Relaxed structures: I41/a CaWO4(001) on Ia-3 In2O3(100)

4 cells of CaWO4(001) on 1 of In2O3(100), with [010] along [001]; the film is strained by −2.8% and −2.8% in the plane and +2.0% along its normal. The learned potential PET-MAD placed the film on the substrate, for up to three pairs of terminations. DFT then relaxed up to 6 Å on each side of the interface, with the rest of the substrate held and the rest of the film rigid, and the same atoms of each slab alone.

The interface (28 Ca, 64 In, 208 O and 28 W atoms), relaxed in r2SCAN+rVV10:
328
Lattice="10.1503 0 0 0 10.1503 0 0 0 56" pbc="T T F"
O 6.409 3.886 6.935
O 8.836 6.259 6.934
In 5.575 2.577 8.143
In 9.663 7.572 8.143
In 7.619 5.078 8.166
In 2.544 0 8.695
O 3.721 1.761 8.837
O 1.368 8.387 8.834
O 6.556 1.081 9.201
O 8.963 3.626 9.177
O 6.267 6.527 9.174
O 8.681 9.07 9.198
O 1.162 1.143 9.681
O 3.92 9.009 9.687
O 6.185 3.774 9.785
O 9.039 6.376 9.781
In 7.704 2.471 10.446
In 7.526 7.684 10.444
In 5.189 0.315 10.548
In 10.041 9.839 10.548
In 2.545 2.448 10.598
In 9.93 4.764 10.63
In 5.3 5.39 10.626
In 2.536 7.704 10.599
O 9.044 1.218 11.548
O 3.901 3.886 11.462
O 1.177 6.267 11.464
O 6.186 8.935 11.548
O 1.169 3.529 11.801
O 3.909 6.622 11.802
O 3.561 1.08 11.854
O 1.516 9.072 11.854
O 6.309 1.545 12.005
O 8.54 3.906 11.981
O 6.691 6.246 11.979
O 8.921 8.608 12.005
In 2.538 5.075 12.71
In 7.613 0.001 12.764
In 4.769 2.532 13.067
In 9.796 2.534 13.085
In 0.306 7.62 13.068
In 5.43 7.617 13.084
In 2.538 0 13.428
In 7.613 5.076 13.457
O 1.201 1.568 14.186
O 6.276 3.507 14.186
O 8.949 6.643 14.186
O 3.874 8.582 14.186
O 8.582 1.111 14.276
O 3.507 3.964 14.276
O 1.568 6.186 14.276
O 6.643 9.04 14.276
O 3.964 1.201 14.643
O 9.04 3.874 14.643
O 6.186 6.276 14.643
O 1.111 8.949 14.643
In 0 0.34 15.612
In 2.538 2.538 15.612
In 7.613 2.538 15.612
In 5.075 4.735 15.612
In 0 5.415 15.612
In 2.538 7.613 15.612
In 7.613 7.613 15.612
In 5.075 9.81 15.612
O 6.186 1.201 16.582
O 1.111 3.874 16.582
O 3.964 6.276 16.582
O 9.04 8.949 16.582
O 1.568 1.111 16.949
O 6.643 3.964 16.949
O 8.582 6.186 16.949
O 3.507 9.04 16.949
O 8.949 1.568 17.039
O 3.874 3.507 17.039
O 1.201 6.643 17.039
O 6.276 8.582 17.039
In 7.613 0 17.81
In 2.538 5.075 17.81
In 0.34 2.538 18.15
In 5.415 2.538 18.15
In 4.735 7.613 18.15
In 9.81 7.613 18.15
In 2.538 0 18.49
In 7.613 5.075 18.49
O 3.874 1.568 19.261
O 8.949 3.507 19.261
O 6.276 6.643 19.261
O 1.201 8.582 19.261
O 6.643 1.111 19.351
O 1.568 3.964 19.351
O 3.507 6.186 19.351
O 8.582 9.04 19.351
O 1.111 1.201 19.718
O 6.186 3.874 19.718
O 9.04 6.276 19.718
O 3.964 8.949 19.718
In 5.075 0.34 20.688
In 2.538 2.538 20.688
In 7.613 2.538 20.688
In 0 4.735 20.688
In 5.075 5.415 20.688
In 2.538 7.613 20.688
In 7.613 7.613 20.688
In 0 9.81 20.688
O 9.04 1.201 21.657
O 3.964 3.874 21.657
O 1.111 6.276 21.657
O 6.186 8.949 21.657
O 3.507 1.111 22.024
O 8.582 3.964 22.024
O 6.643 6.186 22.024
O 1.568 9.04 22.024
O 6.276 1.568 22.114
O 1.201 3.507 22.114
O 3.874 6.643 22.114
O 8.949 8.582 22.114
In 2.538 5.075 22.839
In 7.613 0 22.875
In 4.713 2.515 23.223
In 9.834 2.535 23.238
In 0.362 7.636 23.223
In 5.391 7.615 23.238
In 2.537 0 23.555
In 7.613 5.075 23.605
O 1.228 1.565 24.304
O 3.455 3.907 24.324
O 1.62 6.243 24.324
O 3.847 8.585 24.304
O 8.64 1.096 24.403
O 6.585 9.054 24.404
O 6.253 3.496 24.48
O 8.972 6.654 24.48
O 3.968 1.192 24.763
O 1.107 8.959 24.763
O 8.971 3.89 24.856
O 6.254 6.26 24.856
In 4.893 4.736 25.642
In 0.181 5.415 25.642
In 7.577 2.362 25.71
In 7.648 7.789 25.71
In 0.085 0.336 25.789
In 2.594 2.453 25.847
In 2.48 7.698 25.847
In 4.989 9.814 25.789
O 6.292 1.016 26.634
O 1.117 3.856 26.594
O 3.958 6.295 26.595
O 8.933 9.134 26.634
O 1.431 1.194 27.116
O 3.904 3.581 27.075
O 1.171 6.57 27.075
O 3.644 8.957 27.116
O 8.706 1.813 27.432
O 6.519 8.337 27.433
In 7.612 0 27.927
In 2.537 5.075 27.884
In 0.291 2.663 28.154
In 4.783 7.487 28.154
O 1.467 3.949 29.353
O 3.606 6.203 29.353
O 6.359 0.906 29.71
O 9.096 3.875 29.67
O 6.128 6.275 29.672
O 8.865 9.245 29.71
O 0.553 1.283 29.881
O 4.521 8.868 29.881
O 4.371 3.684 29.956
O 0.701 6.467 29.957
W 0.081 4.974 30.652
W 4.991 5.177 30.653
W 5.272 0 30.84
W 9.951 0.002 30.84
Ca 2.495 2.62 30.874
Ca 7.538 2.698 30.878
Ca 2.577 7.531 30.874
Ca 7.685 7.454 30.878
O 3.868 0.858 31.541
O 1.204 9.293 31.542
O 6.297 4.413 31.673
O 8.924 5.737 31.671
O 8.809 0.886 31.876
O 1.141 4.246 31.928
O 3.929 5.906 31.927
O 6.414 9.265 31.877
O 6.211 1.698 32.582
O 9.012 8.454 32.583
O 1.195 1.66 32.697
O 3.878 8.492 32.697
O 3.748 3.294 32.776
O 8.827 3.299 32.767
O 1.324 6.858 32.776
O 6.395 6.853 32.767
Ca 2.535 0 33.622
Ca 7.611 5.075 33.621
Ca 7.611 0 33.72
W 5.048 2.525 33.685
W 10.137 2.534 33.696
Ca 2.535 5.075 33.695
W 0.024 7.626 33.686
W 5.085 7.617 33.697
O 4.26 1.238 34.637
O 5.901 3.777 34.626
O 9.323 6.37 34.623
O 0.814 8.91 34.641
O 9.333 1.288 34.693
O 0.818 3.766 34.688
O 4.255 6.382 34.685
O 5.891 8.86 34.697
O 3.379 3.753 35.55
O 8.454 3.753 35.55
O 3.379 8.828 35.55
O 8.454 8.828 35.55
O 1.693 1.321 35.552
O 6.769 1.321 35.552
O 1.693 6.396 35.552
O 6.769 6.396 35.552
Ca 5.074 0.001 36.55
Ca 10.149 0.001 36.55
W 2.536 2.539 36.549
W 7.611 2.539 36.549
Ca 5.074 5.076 36.55
Ca 10.149 5.076 36.55
W 2.536 7.614 36.549
W 7.611 7.614 36.549
O 3.76 1.702 37.541
O 8.835 1.702 37.541
O 1.325 3.388 37.549
O 6.4 3.388 37.549
O 3.76 6.777 37.541
O 8.835 6.777 37.541
O 1.325 8.463 37.549
O 6.4 8.463 37.549
O 1.326 0.849 38.421
O 6.402 0.849 38.421
O 3.758 4.24 38.427
O 8.833 4.24 38.427
O 1.326 5.924 38.421
O 6.402 5.924 38.421
O 3.758 9.315 38.427
O 8.833 9.315 38.427
W 2.536 0.001 39.422
W 7.611 0.001 39.422
Ca -0.001 2.539 39.42
Ca 5.075 2.539 39.42
W 2.536 5.076 39.422
W 7.611 5.076 39.422
Ca -0.001 7.615 39.42
Ca 5.075 7.615 39.42
O 3.379 1.217 40.42
O 8.454 1.217 40.42
O 1.694 3.857 40.417
O 6.769 3.857 40.417
O 3.379 6.293 40.42
O 8.454 6.293 40.42
O 1.694 8.932 40.417
O 6.769 8.932 40.417
O 0.842 1.215 41.293
O 5.917 1.215 41.293
O 4.231 3.859 41.296
O 9.306 3.859 41.296
O 0.842 6.29 41.293
O 5.917 6.29 41.293
O 4.231 8.934 41.296
O 9.306 8.934 41.296
W 5.074 0.001 42.293
W 10.149 0.001 42.293
Ca 2.537 2.539 42.293
Ca 7.612 2.539 42.293
W 5.074 5.076 42.293
W 10.149 5.076 42.293
Ca 2.537 7.614 42.293
Ca 7.612 7.614 42.293
O 3.862 0.85 43.293
O 8.938 0.85 43.293
O 1.223 4.239 43.284
O 6.298 4.239 43.284
O 3.862 5.925 43.293
O 8.938 5.925 43.293
O 1.223 9.315 43.284
O 6.298 9.315 43.284
O 1.252 1.72 44.203
O 6.327 1.72 44.203
O 3.83 3.368 44.199
O 8.905 3.368 44.199
O 1.252 6.796 44.203
O 6.327 6.796 44.203
O 3.83 8.443 44.199
O 8.905 8.443 44.199
Ca 2.537 0.002 45.205
Ca 7.612 0.002 45.205
W -0.001 2.539 45.172
W 5.074 2.539 45.172
Ca 2.537 5.077 45.205
Ca 7.612 5.077 45.205
W -0.001 7.614 45.172
W 5.074 7.614 45.172
O 4.236 1.309 46.152
O 9.311 1.309 46.152
O 0.836 3.769 46.151
O 5.912 3.769 46.151
O 4.236 6.384 46.152
O 9.311 6.384 46.152
O 0.836 8.844 46.151
O 5.912 8.844 46.151
O 1.663 1.261 47.11
O 6.738 1.261 47.11
O 3.408 3.817 47.112
O 8.483 3.817 47.112
O 1.663 6.336 47.11
O 6.738 6.336 47.11
O 3.408 8.892 47.112
O 8.483 8.892 47.112
Ca 5.072 0.003 48.021
Ca 10.148 0.003 48.021
W 2.534 2.54 48.037
W 7.609 2.54 48.037
Ca 5.072 5.078 48.021
Ca 10.148 5.078 48.021
W 2.534 7.615 48.037
W 7.609 7.615 48.037
O 3.701 1.67 49.031
O 8.776 1.67 49.031
O 1.361 3.407 49.029
O 6.436 3.407 49.029
O 3.701 6.745 49.031
O 8.776 6.745 49.031
O 1.361 8.482 49.029
O 6.436 8.482 49.029

The strained slab of I41/a CaWO4(001) alone (28 Ca, 112 O and 28 W atoms), relaxed in r2SCAN+rVV10:
168
Lattice="10.1503 0 0 0 10.1503 0 0 0 33.6" pbc="T T F"
O 0.864 1.164 7.219
O 5.941 1.164 7.219
O 4.209 3.928 7.219
O 9.285 3.928 7.218
O 0.865 6.24 7.219
O 5.94 6.239 7.219
O 4.21 9.003 7.219
O 9.284 9.002 7.219
W 0.002 0.006 8.23
W 5.077 0.007 8.23
Ca 2.54 2.542 8.217
Ca 7.616 2.543 8.217
W 0.002 5.082 8.229
W 5.077 5.081 8.23
Ca 2.541 7.618 8.217
Ca 7.615 7.617 8.217
O 1.279 4.194 9.148
O 6.354 4.194 9.148
O 1.279 9.27 9.148
O 6.354 9.269 9.149
O 3.804 0.893 9.154
O 8.879 0.893 9.154
O 3.804 5.968 9.154
O 8.879 5.968 9.154
O 1.229 1.691 10.073
O 6.304 1.69 10.072
O 3.854 3.395 10.072
O 8.929 3.395 10.072
O 1.229 6.766 10.073
O 6.304 6.766 10.073
O 3.854 8.471 10.072
O 8.929 8.47 10.072
Ca 2.539 0.003 11.041
Ca 7.614 0.003 11.041
Ca 2.539 5.078 11.041
Ca 7.614 5.078 11.041
W 0.002 2.54 11.055
W 5.077 2.54 11.054
W 0.002 7.615 11.055
W 5.077 7.615 11.055
O 4.25 1.298 12.032
O 9.325 1.297 12.032
O 0.831 3.779 12.035
O 5.906 3.779 12.035
O 4.25 6.373 12.032
O 9.325 6.373 12.032
O 0.831 8.854 12.035
O 5.906 8.854 12.035
O 1.698 1.322 12.933
O 6.773 1.322 12.933
O 3.383 3.754 12.93
O 8.459 3.754 12.93
O 1.698 6.397 12.933
O 6.773 6.397 12.933
O 3.383 8.829 12.93
O 8.459 8.829 12.93
Ca 0.003 0.002 13.93
Ca 5.078 0.002 13.93
W 2.54 2.54 13.93
W 7.616 2.54 13.93
Ca 0.003 5.077 13.93
Ca 5.078 5.077 13.93
W 2.54 7.615 13.93
W 7.616 7.615 13.93
O 3.765 1.703 14.921
O 8.84 1.703 14.921
O 1.329 3.389 14.93
O 6.404 3.389 14.93
O 3.765 6.778 14.921
O 8.84 6.778 14.921
O 1.329 8.464 14.93
O 6.404 8.464 14.93
O 1.331 0.85 15.802
O 6.406 0.85 15.802
O 3.762 4.241 15.808
O 8.837 4.241 15.808
O 1.331 5.925 15.802
O 6.406 5.925 15.802
O 3.762 9.316 15.808
O 8.837 9.316 15.808
W 2.54 0.002 16.803
W 7.616 0.002 16.803
Ca 0.004 2.54 16.801
Ca 5.079 2.54 16.801
W 2.54 5.077 16.803
W 7.616 5.077 16.803
Ca 0.004 7.616 16.801
Ca 5.079 7.616 16.801
O 3.383 1.218 17.801
O 8.458 1.218 17.801
O 1.698 3.858 17.798
O 6.773 3.858 17.798
O 3.383 6.294 17.801
O 8.458 6.294 17.801
O 1.698 8.933 17.798
O 6.773 8.933 17.798
O 0.846 1.216 18.674
O 5.921 1.216 18.674
O 4.235 3.86 18.676
O 9.31 3.86 18.676
O 0.846 6.291 18.674
O 5.921 6.291 18.674
O 4.235 8.935 18.676
O 9.31 8.935 18.676
W 0.003 0.002 19.673
W 5.078 0.002 19.673
Ca 2.541 2.54 19.674
Ca 7.616 2.54 19.674
W 0.003 5.077 19.673
W 5.078 5.077 19.673
Ca 2.541 7.615 19.674
Ca 7.616 7.615 19.674
O 3.867 0.851 20.673
O 8.942 0.851 20.673
O 1.227 4.24 20.665
O 6.302 4.24 20.665
O 3.867 5.926 20.673
O 8.942 5.926 20.673
O 1.227 9.316 20.665
O 6.302 9.316 20.665
O 1.256 1.721 21.584
O 6.332 1.721 21.584
O 3.834 3.369 21.58
O 8.91 3.369 21.58
O 1.256 6.796 21.584
O 6.332 6.796 21.584
O 3.834 8.444 21.58
O 8.91 8.444 21.58
Ca 2.541 0.003 22.585
Ca 7.616 0.003 22.585
W 0.003 2.54 22.552
W 5.078 2.54 22.552
Ca 2.541 5.079 22.585
Ca 7.616 5.079 22.585
W 0.003 7.615 22.552
W 5.078 7.615 22.552
O 4.24 1.31 23.533
O 9.315 1.31 23.533
O 0.841 3.77 23.532
O 5.916 3.77 23.532
O 4.24 6.385 23.533
O 9.315 6.385 23.533
O 0.841 8.845 23.532
O 5.916 8.845 23.532
O 1.667 1.262 24.49
O 6.742 1.262 24.49
O 3.412 3.817 24.492
O 8.488 3.817 24.492
O 1.667 6.337 24.49
O 6.742 6.337 24.49
O 3.412 8.893 24.492
O 8.488 8.893 24.492
Ca 0.002 0.004 25.402
Ca 5.077 0.004 25.402
W 2.538 2.541 25.417
W 7.613 2.541 25.417
Ca 0.002 5.079 25.402
Ca 5.077 5.079 25.402
W 2.538 7.616 25.417
W 7.613 7.616 25.417
O 3.705 1.671 26.412
O 8.78 1.671 26.412
O 1.365 3.408 26.41
O 6.44 3.408 26.41
O 3.705 6.746 26.412
O 8.78 6.746 26.412
O 1.365 8.483 26.41
O 6.44 8.483 26.41

The interface (28 Ca, 64 In, 208 O and 28 W atoms), relaxed in r2SCAN+rVV10:
328
Lattice="10.1503 0 0 0 10.1503 0 0 0 56" pbc="T T F"
O 9.063 6.175 6.971
In 9.81 7.582 8.179
In 8.007 5.124 8.388
In 4.911 7.549 8.497
O 1.586 8.314 8.623
In 2.464 0.05 8.711
O 6.762 7.004 8.731
O 3.758 1.6 9.076
O 9.254 3.575 9.186
O 6.848 0.972 9.27
O 3.711 6.112 9.277
O 8.887 9.05 9.267
O 6.502 4.15 9.459
O 4.015 9.008 9.577
O 1.096 1.173 9.72
O 9.12 6.37 9.85
In 7.719 2.528 10.297
In 5.231 0.528 10.411
In 2.558 7.486 10.524
In 2.567 2.405 10.642
In 5.186 5.231 10.61
In 7.685 7.775 10.574
In 10.044 4.728 10.722
In 10.078 9.917 10.695
O 3.969 3.799 11.513
O 1.167 6.225 11.532
O 6.163 8.992 11.492
O 9.011 1.278 11.585
O 6.661 6.248 11.83
O 1.588 8.976 11.777
O 3.58 1.018 11.892
O 1.238 3.496 11.885
O 6.303 1.668 11.953
O 8.538 3.937 11.956
O 3.912 6.586 11.978
O 8.939 8.676 12.11
In 7.537 0.091 12.755
In 2.576 5.068 12.764
In 4.767 2.494 13.112
In 9.784 2.545 13.11
In 0.34 7.61 13.093
In 5.429 7.638 13.061
In 7.593 5.089 13.428
In 2.547 10.12 13.418
O 1.201 1.568 14.191
O 6.276 3.507 14.191
O 8.949 6.643 14.191
O 3.874 8.582 14.191
O 8.582 1.111 14.281
O 3.507 3.964 14.281
O 1.568 6.186 14.281
O 6.643 9.04 14.281
O 3.964 1.201 14.648
O 9.04 3.874 14.648
O 6.186 6.276 14.648
O 1.111 8.949 14.648
In 0 0.34 15.618
In 2.538 2.538 15.618
In 7.613 2.538 15.618
In 5.075 4.735 15.618
In 0 5.415 15.618
In 2.538 7.613 15.618
In 7.613 7.613 15.618
In 5.075 9.81 15.618
O 6.186 1.201 16.587
O 1.111 3.874 16.587
O 3.964 6.276 16.587
O 9.04 8.949 16.587
O 1.568 1.111 16.954
O 8.949 1.568 17.045
O 3.874 3.507 17.045
O 6.643 3.964 16.954
O 8.582 6.186 16.954
O 1.201 6.643 17.045
O 6.276 8.582 17.045
O 3.507 9.04 16.954
In 7.613 0 17.815
In 2.538 5.075 17.815
In 0.34 2.538 18.155
In 5.415 2.538 18.155
In 4.735 7.613 18.155
In 9.81 7.613 18.155
In 2.538 0 18.496
In 7.613 5.075 18.496
O 3.874 1.568 19.266
O 8.949 3.507 19.266
O 6.276 6.643 19.266
O 1.201 8.582 19.266
O 6.643 1.111 19.356
O 1.568 3.964 19.356
O 3.507 6.186 19.356
O 8.582 9.04 19.356
O 1.111 1.201 19.723
O 6.186 3.874 19.723
O 9.04 6.276 19.723
O 3.964 8.949 19.723
In 5.075 0.34 20.693
In 2.538 2.538 20.693
In 7.613 2.538 20.693
In 0 4.735 20.693
In 5.075 5.415 20.693
In 2.538 7.613 20.693
In 7.613 7.613 20.693
In 0 9.81 20.693
O 9.04 1.201 21.663
O 3.964 3.874 21.663
O 1.111 6.276 21.663
O 6.186 8.949 21.663
O 3.507 1.111 22.03
O 8.582 3.964 22.03
O 6.643 6.186 22.03
O 1.568 9.04 22.03
O 6.276 1.568 22.12
O 1.201 3.507 22.12
O 3.874 6.643 22.12
O 8.949 8.582 22.12
In 7.587 0.012 22.888
In 2.56 5.066 22.888
In 4.692 2.508 23.232
In 9.822 2.547 23.203
In 0.365 7.591 23.217
In 5.396 7.63 23.242
In 7.603 5.131 23.569
In 2.654 10.036 23.567
O 1.232 1.467 24.16
O 6.204 3.601 24.244
O 3.46 3.899 24.448
O 1.59 6.177 24.367
O 3.879 8.481 24.382
O 6.577 9.121 24.438
O 8.56 1.195 24.472
O 8.92 6.678 24.491
O 1.164 8.852 24.718
O 4.056 1.138 24.82
O 8.991 3.906 24.796
O 6.2 6.322 24.845
In 0.053 0.206 25.536
In 7.454 2.612 25.6
In 0.107 5.405 25.641
In 2.486 2.364 25.707
In 4.987 4.803 25.767
In 7.561 7.78 25.752
In 2.503 7.657 26.006
In 4.996 9.659 26
O 1.012 3.782 26.637
O 8.975 9.119 26.584
O 6.425 1.157 26.844
O 3.797 6.096 26.846
O 1.224 1.125 26.929
O 6.588 3.944 27.021
O 1.006 6.548 27.11
O 3.344 9.194 27.073
O 3.725 3.26 27.184
O 6.42 8.534 27.371
In 2.354 5.019 27.837
In 7.762 10.024 27.987
In 5.418 2.586 28.055
In 0.404 2.457 28.22
O 8.937 1.393 29.012
O 1.632 3.709 29.354
O 6.211 1.25 29.691
O 9.31 4.215 29.73
O 8.841 9.1 29.71
O 1.297 0.902 29.765
O 4.518 3.77 29.797
O 1.659 6.142 29.819
O 6.642 5.578 29.868
O 3.976 9.719 29.89
W 10.105 0.023 30.53
W 0.475 5.03 30.634
Ca 2.809 7.845 30.679
Ca 7.962 2.609 30.774
Ca 7.798 7.399 30.763
W 5.271 0.185 30.863
Ca 2.688 2.507 30.891
W 5.383 4.925 30.884
O 0.88 8.927 31.419
O 9.639 6.258 31.534
O 4.462 6.365 31.455
O 6.102 8.868 31.485
O 9.448 1.128 31.78
O 4.397 1.306 31.948
O 1.15 3.966 31.94
O 6.278 3.808 31.98
O 6.925 1.119 32.505
O 3.704 3.955 32.547
O 6.977 6.27 32.647
O 8.564 8.786 32.646
O 3.549 8.955 32.649
O 1.897 1.244 32.717
O 8.699 3.777 32.697
O 2.027 6.447 32.675
Ca 0.2 7.585 33.514
W 7.811 5.007 33.625
W 2.739 5.09 33.571
Ca 5.262 7.596 33.552
W 7.813 10.108 33.561
W 2.745 0.023 33.684
Ca 0.217 2.529 33.651
Ca 5.298 2.537 33.697
O 9.066 5.876 34.547
O 6.536 9.326 34.531
O 9.032 0.797 34.562
O 1.543 4.248 34.605
O 4.01 5.872 34.554
O 1.468 9.299 34.572
O 3.98 0.828 34.696
O 6.608 4.223 34.688
O 1.527 1.678 35.488
O 6.603 1.678 35.488
O 3.959 3.364 35.486
O 9.034 3.364 35.486
O 1.527 6.753 35.488
O 6.603 6.753 35.488
O 3.959 8.439 35.486
O 9.034 8.439 35.486
W 2.745 2.521 36.485
W 7.82 2.521 36.485
Ca 0.207 5.059 36.486
Ca 5.282 5.059 36.486
W 2.745 7.596 36.485
W 7.82 7.596 36.485
Ca 0.207 10.134 36.486
Ca 5.282 10.134 36.486
O 3.594 1.309 37.485
O 8.669 1.309 37.485
O 1.908 3.745 37.477
O 6.983 3.745 37.477
O 3.594 6.385 37.485
O 8.669 6.385 37.485
O 1.908 8.82 37.477
O 6.983 8.82 37.477
O 1.055 1.311 38.357
O 6.13 1.311 38.357
O 4.446 3.742 38.364
O 9.521 3.742 38.364
O 1.055 6.386 38.357
O 6.13 6.386 38.357
O 4.446 8.818 38.364
O 9.521 8.818 38.364
W 0.207 2.521 39.359
W 5.282 2.521 39.359
Ca 2.745 5.059 39.357
Ca 7.821 5.059 39.357
W 0.207 7.596 39.359
W 5.282 7.596 39.359
Ca 2.745 10.134 39.357
Ca 7.821 10.134 39.357
O 4.063 1.678 40.354
O 9.138 1.678 40.354
O 1.423 3.363 40.356
O 6.498 3.363 40.356
O 4.063 6.753 40.354
O 9.138 6.753 40.354
O 1.423 8.438 40.356
O 6.498 8.438 40.356
O 1.421 0.826 41.23
O 6.496 0.826 41.23
O 4.065 4.215 41.232
O 9.14 4.215 41.232
O 1.421 5.901 41.23
O 6.496 5.901 41.23
O 4.065 9.291 41.232
O 9.14 9.291 41.232
Ca 2.745 2.521 42.229
Ca 7.82 2.521 42.229
W 0.207 5.058 42.229
W 5.282 5.058 42.229
Ca 2.745 7.596 42.229
Ca 7.82 7.596 42.229
W 0.207 10.133 42.229
W 5.282 10.133 42.229
O 4.445 1.207 43.22
O 9.521 1.207 43.22
O 1.056 3.847 43.229
O 6.131 3.847 43.229
O 4.445 6.282 43.22
O 9.521 6.282 43.22
O 1.056 8.922 43.229
O 6.131 8.922 43.229
O 1.926 1.237 44.139
O 7.002 1.237 44.139
O 3.574 3.815 44.135
O 8.649 3.815 44.135
O 1.926 6.312 44.139
O 7.002 6.312 44.139
O 3.574 8.89 44.135
O 8.649 8.89 44.135
Ca 0.208 2.521 45.141
Ca 5.284 2.521 45.141
W 2.745 5.059 45.108
W 7.82 5.059 45.108
Ca 0.208 7.596 45.141
Ca 5.284 7.596 45.141
W 2.745 10.134 45.108
W 7.82 10.134 45.108
O 3.975 0.821 46.088
O 9.05 0.821 46.088
O 1.515 4.22 46.089
O 6.59 4.22 46.089
O 3.975 5.896 46.088
O 9.05 5.896 46.088
O 1.515 9.295 46.089
O 6.59 9.295 46.089
O 1.467 1.648 47.046
O 6.543 1.648 47.046
O 4.022 3.393 47.048
O 9.098 3.393 47.048
O 1.467 6.723 47.046
O 6.543 6.723 47.046
O 4.022 8.468 47.048
O 9.098 8.468 47.048
W 2.746 2.518 47.973
W 7.821 2.518 47.973
Ca 0.209 5.057 47.957
Ca 5.284 5.057 47.957
W 2.746 7.593 47.973
W 7.821 7.593 47.973
Ca 0.209 10.132 47.957
Ca 5.284 10.132 47.957
O 3.613 1.345 48.965
O 8.688 1.345 48.965
O 1.876 3.685 48.967
O 6.951 3.685 48.967
O 3.613 6.421 48.965
O 8.688 6.421 48.965
O 1.876 8.76 48.967
O 6.951 8.76 48.967
